Nb3Ru4Pt (I4/mmm)

This crystal was modelled from Nb3Ru4Cu (I4/mmm; itself a constructed crystal) by replacing Cu by Pt.

Method
Structure relaxed by PBEsol in our DFT code. Also run on that structure: the hybrid HSE06 (our DFT code) and r2SCAN (VASP). Relaxed separately: the machine-learned potential PET-OMat-S.

Computing times, on virtual CPUs of a shared AMD EPYC server
Method | k-points | One run
PBEsol (our DFT code) | 9×9×9 | 48 s on 1 CPU
r2SCAN (VASP) | 9×9×9 | not given
HSE06 (our DFT code) | 7×7×7 | 87 s on 8 CPUs
PET-OMat-S | n/a | 1 s on 1 CPU
PBEsol+DMFT (w2dynamics) | 8×8×8 | not given
One run is the wall time to compute the 8-atom cell from scratch, at fixed geometry with those k-points, plus any analysis of its bands, orbitals and charges, which differs between methods. DMFT's k-points and times are for primitive cells, which can have fewer atoms, and one run covers its bands and all the iterations of its loop.

A machine-learned potential finds that this structure, once disturbed, distorts and gains at least 44 meV per atom. HSE06 tends to make a metal's bands too wide and its moments too large, so a GGA is often nearer to measurement. The density of states is a broadened average over interpolated bands, and can be 20% or more from the value at the Fermi level itself.

Structure
data_Nb3Ru4Pt
_symmetry_space_group_name_H-M 'I4/mmm'
_symmetry_Int_Tables_number 139
_cell_length_a 4.421
_cell_length_b 4.421
_cell_length_c 12.475
_cell_angle_alpha 90
_cell_angle_beta 90
_cell_angle_gamma 90
loop_
_atom_site_label
_atom_site_fract_x
_atom_site_fract_y
_atom_site_fract_z
Pt1 0 0 0.5
Nb1 0 0 0
Nb2 0 0 0.2615
Ru1 0 0.5 0.1336

Stability
At 0 K, PBEsol finds it unstable, with imaginary vibration at the zone centre (down to 65i cm⁻¹).

Properties
Property | Method and value
Formation energy (eV/atom) | PBEsol gives −0.195, PET-OMat-S gives −0.169
Volume per atom (Å³) | PBEsol gives 15.24, PET-OMat-S gives 15.85
Bulk modulus (GPa) | PBEsol gives 261
Density of states at E_F (states/eV per atom) | PBEsol gives 0.70, HSE06 gives 0.39, r2SCAN gives 0.62
Shear modulus (GPa) | PBEsol gives 89
Debye temperature from elasticity (K) | PBEsol gives 368
Highest phonon at Γ (cm⁻¹) | PBEsol gives 256, PET-OMat-S gives 238

It has no band gap in PBEsol. It has none in HSE06 either. Dynamical mean-field theory (PBEsol+DMFT in w2dynamics; U = 3 eV and J = 0.48 eV on Nb d; U = 4.7 eV and J = 0.62 eV on Ru d) describes the paramagnet at 600 K. Such results depend on U and J. The paramagnet is a Fermi liquid. It has a mass enhancement of 1.1 and no large unscreened d moment.